Relaxed structures from a DFT study of the CsCl-type RuAl(110) / 11 atomic planes of Ta-terminated rock-salt TaN(111) / CsCl-type RuAl(110) junction

They can include metastable forms and reference structures, such as a clean host or a free molecule. Learned potentials proposed many of the starting structures, and made any amorphous part.

One of the parted halves (40 Al, 60 N, 40 Ru and 72 Ta atoms), relaxed in r2SCAN with the first 32 atoms held:
212
Lattice="6.05 0 0 0 16.6345 0 0 0 48" pbc="T T F"
Al 1.512 0 6.5
Al 4.537 0 6.5
Ru 0 2.079 6.5
Ru 3.025 2.079 6.5
Al 1.512 4.159 6.5
Al 4.537 4.159 6.5
Ru 0 6.238 6.5
Ru 3.025 6.238 6.5
Al 1.512 8.317 6.5
Al 4.537 8.317 6.5
Ru 0 10.397 6.5
Ru 3.025 10.397 6.5
Al 1.512 12.476 6.5
Al 4.537 12.476 6.5
Ru 0 14.555 6.5
Ru 3.025 14.555 6.5
Ru 0 0 8.607
Ru 3.025 0 8.607
Al 1.512 2.079 8.607
Al 4.537 2.079 8.607
Ru 0 4.159 8.607
Ru 3.025 4.159 8.607
Al 1.512 6.238 8.607
Al 4.537 6.238 8.607
Ru 0 8.317 8.607
Ru 3.025 8.317 8.607
Al 1.512 10.397 8.607
Al 4.537 10.397 8.607
Ru 0 12.476 8.607
Ru 3.025 12.476 8.607
Al 1.512 14.555 8.607
Al 4.537 14.555 8.607
Al 1.481 0.002 10.709
Al 4.506 0.002 10.709
Ru 0.003 2.077 10.722
Ru 3.028 2.077 10.722
Al 1.548 4.149 10.692
Al 4.573 4.149 10.692
Ru 0.047 6.234 10.681
Ru 3.072 6.234 10.681
Al 1.542 8.322 10.683
Al 4.567 8.322 10.683
Ru 3.018 10.398 10.722
Ru 6.043 10.398 10.722
Al 1.474 12.475 10.707
Al 4.499 12.475 10.707
Ru 2.978 14.555 10.702
Ru 6.003 14.555 10.702
Ru 0.097 4.166 12.811
Ru 3.122 4.166 12.811
Al 1.629 6.233 12.755
Al 4.654 6.233 12.755
Ru 0.078 8.312 12.796
Ru 3.103 8.312 12.796
Ru 2.923 12.482 12.836
Ru 5.948 12.482 12.836
Al 1.4 14.557 12.809
Al 4.425 14.557 12.809
Ru 2.938 16.626 12.838
Ru 5.963 16.626 12.838
Al 1.514 2.073 12.855
Al 4.539 2.072 12.856
Al 1.485 10.411 12.852
Al 4.51 10.411 12.852
Al 1.738 4.173 14.802
Al 4.763 4.173 14.802
Al 1.698 8.308 14.776
Al 4.723 8.308 14.776
Al 1.278 12.548 14.85
Al 4.303 12.548 14.85
Al 1.311 16.587 14.856
Al 4.335 16.587 14.856
Ru 0.381 6.24 15.056
Ru 3.406 6.241 15.056
Ru 2.718 14.557 15.103
Ru 5.743 14.557 15.103
Ru 0.008 2.067 15.163
Ru 3.033 2.068 15.162
Ru 2.939 10.433 15.161
Ru 5.964 10.434 15.161
Ta 2.162 6.099 17.169
Ta 5.187 6.099 17.169
Ta 0.747 9.02 17.238
Ta 3.772 9.02 17.238
Ta 2.446 11.846 17.234
Ta 5.471 11.846 17.234
Ta 2.445 0.541 17.292
Ta 5.469 0.541 17.292
Ta 0.774 3.367 17.263
Ta 3.799 3.366 17.263
Ta 0.983 14.578 17.299
Ta 4.008 14.578 17.299
N 2.265 7.892 18.292
N 5.289 7.892 18.293
N 2.302 2.348 18.433
N 5.328 2.348 18.434
N 0.694 5.321 18.539
N 3.719 5.321 18.538
N 0.917 11.083 18.545
N 3.941 11.082 18.545
N 2.46 13.606 18.57
N 5.485 13.606 18.57
N 0.87 16.412 18.752
N 3.895 16.413 18.753
Ta 2.397 9.86 19.54
Ta 5.422 9.861 19.538
Ta 2.25 4.261 19.702
Ta 5.275 4.262 19.702
Ta 0.753 7.295 19.739
Ta 3.775 7.295 19.739
Ta 0.824 1.841 19.91
Ta 3.848 1.84 19.909
Ta 0.909 12.878 19.974
Ta 3.935 12.878 19.974
Ta 2.351 15.358 19.961
Ta 5.376 15.358 19.961
N 2.27 6.176 20.816
N 5.294 6.178 20.815
N 2.406 11.572 20.851
N 5.431 11.573 20.85
N 2.328 0.805 21.036
N 5.353 0.806 21.036
N 0.868 9.203 20.962
N 3.894 9.203 20.962
N 0.755 3.771 21.188
N 3.781 3.771 21.188
N 0.831 15.185 21.53
N 3.856 15.185 21.53
Ta 2.358 8.16 22.162
Ta 5.384 8.159 22.16
Ta 0.779 5.753 22.321
Ta 3.806 5.753 22.322
Ta 5.326 2.749 22.416
Ta 2.302 2.752 22.413
Ta 0.872 11.269 22.378
Ta 3.898 11.268 22.378
Ta 2.339 13.977 22.514
Ta 5.364 13.978 22.515
Ta 0.811 0.388 22.568
Ta 3.835 0.387 22.568
N 2.368 9.995 23.275
N 5.394 9.993 23.268
N 2.3 4.687 23.454
N 5.325 4.68 23.451
N 0.84 7.719 23.644
N 3.863 7.719 23.644
N 2.325 16.008 23.724
N 5.351 16.004 23.724
N 0.797 2.371 23.945
N 3.819 2.373 23.946
N 0.824 13.725 24.081
N 3.848 13.725 24.08
Ta 2.337 6.693 24.79
Ta 5.362 6.684 24.781
Ta 0.833 9.741 24.836
Ta 3.872 9.741 24.836
Ta 2.334 12.443 24.944
Ta 5.359 12.443 24.945
Ta 0.802 4.317 24.971
Ta 3.825 4.318 24.97
Ta 2.317 1.302 25.084
Ta 5.342 1.304 25.083
Ta 0.812 15.573 25.199
Ta 3.836 15.573 25.199
N 5.373 8.523 25.836
N 2.348 8.571 25.863
N 2.319 3.303 26.261
N 5.344 3.298 26.254
N 0.823 6.248 26.312
N 3.849 6.249 26.312
N 2.328 14.544 26.396
N 5.352 14.538 26.404
N 0.817 12.151 26.459
N 3.852 12.15 26.459
N 0.807 0.843 26.59
N 3.834 0.844 26.59
Ta 2.334 10.811 27.336
Ta 0.813 8.302 27.407
Ta 3.872 8.302 27.406
Ta 5.359 10.872 27.377
Ta 2.33 5.232 27.48
Ta 5.356 5.225 27.482
Ta 0.809 2.749 27.763
Ta 3.842 2.749 27.762
Ta 0.835 13.846 27.813
Ta 3.825 13.845 27.813
Ta 2.327 16.396 27.752
Ta 5.351 16.392 27.751
N 2.338 7.196 28.54
N 5.363 7.185 28.558
N 2.331 12.498 28.659
N 0.84 10.225 28.753
N 3.826 10.225 28.752
N 5.356 12.626 28.783
N 2.326 1.615 28.853
N 5.351 1.621 28.868
N 0.817 4.751 28.921
N 3.845 4.751 28.92
N 0.804 15.806 29.176
N 3.848 15.806 29.177
Ta 5.361 9.177 29.785
Ta 2.336 9.232 29.883
Ta 5.354 3.748 29.992
Ta 2.329 3.784 30.01
Ta 0.834 6.637 29.983
Ta 3.834 6.637 29.983
Ta 0.857 11.985 30.079
Ta 3.805 11.983 30.079
Ta 5.352 14.582 30.051
Ta 0.819 1.11 30.241
Ta 3.832 1.111 30.242
Ta 2.326 14.859 30.203

One of the parted halves (40 Al and 40 Ru atoms), relaxed in r2SCAN with the first 32 atoms held:
80
Lattice="6.05 0 0 0 16.6345 0 0 0 48" pbc="T T F"
Ru 0.109 0.196 38.754
Ru 3.134 0.196 38.754
Al 1.622 2.275 38.754
Al 4.647 2.275 38.754
Ru 0.109 4.355 38.754
Ru 3.134 4.355 38.754
Al 1.622 6.434 38.754
Al 4.647 6.434 38.754
Ru 0.109 8.513 38.754
Ru 3.134 8.513 38.754
Al 1.622 10.593 38.754
Al 4.647 10.593 38.754
Ru 0.109 12.672 38.754
Ru 3.134 12.672 38.754
Al 1.622 14.751 38.754
Al 4.647 14.751 38.754
Al 1.622 0.196 40.86
Al 4.647 0.196 40.86
Ru 0.109 2.275 40.86
Ru 3.134 2.275 40.86
Al 1.622 4.355 40.86
Al 4.647 4.355 40.86
Ru 0.109 6.434 40.86
Ru 3.134 6.434 40.86
Al 1.622 8.513 40.86
Al 4.647 8.513 40.86
Ru 0.109 10.593 40.86
Ru 3.134 10.593 40.86
Al 1.622 12.672 40.86
Al 4.647 12.672 40.86
Ru 0.109 14.751 40.86
Ru 3.134 14.751 40.86
Al 1.621 0.191 32.497
Al 4.647 0.191 32.497
Ru 0.109 2.271 32.464
Ru 3.134 2.27 32.461
Al 1.622 4.35 32.497
Al 4.646 4.35 32.497
Ru 0.109 6.429 32.461
Ru 3.134 6.43 32.464
Al 1.622 8.508 32.497
Al 4.646 8.508 32.498
Ru 0.109 10.588 32.463
Ru 3.134 10.587 32.461
Al 1.622 12.667 32.497
Al 4.646 12.667 32.497
Ru 0.109 14.746 32.462
Ru 3.134 14.746 32.464
Al 1.622 2.271 34.547
Al 4.646 2.271 34.547
Al 1.62 6.43 34.547
Al 4.648 6.43 34.547
Al 1.623 10.588 34.547
Al 4.645 10.588 34.547
Al 1.621 14.747 34.547
Al 4.648 14.747 34.547
Ru 0.109 0.193 34.58
Ru 3.134 0.191 34.58
Ru 0.108 4.349 34.58
Ru 3.134 4.352 34.58
Ru 0.109 8.51 34.58
Ru 3.134 8.509 34.58
Ru 0.109 12.667 34.58
Ru 3.134 12.668 34.58
Al 1.621 0.194 36.668
Al 4.647 0.194 36.668
Ru 0.109 2.273 36.655
Ru 3.134 2.273 36.655
Al 1.621 4.352 36.667
Al 4.646 4.353 36.668
Ru 0.109 6.432 36.655
Ru 3.134 6.432 36.655
Al 1.621 8.511 36.668
Al 4.647 8.511 36.667
Ru 0.109 10.59 36.655
Ru 3.134 10.59 36.655
Al 1.622 12.67 36.667
Al 4.646 12.67 36.667
Ru 0.109 14.749 36.654
Ru 3.134 14.749 36.655
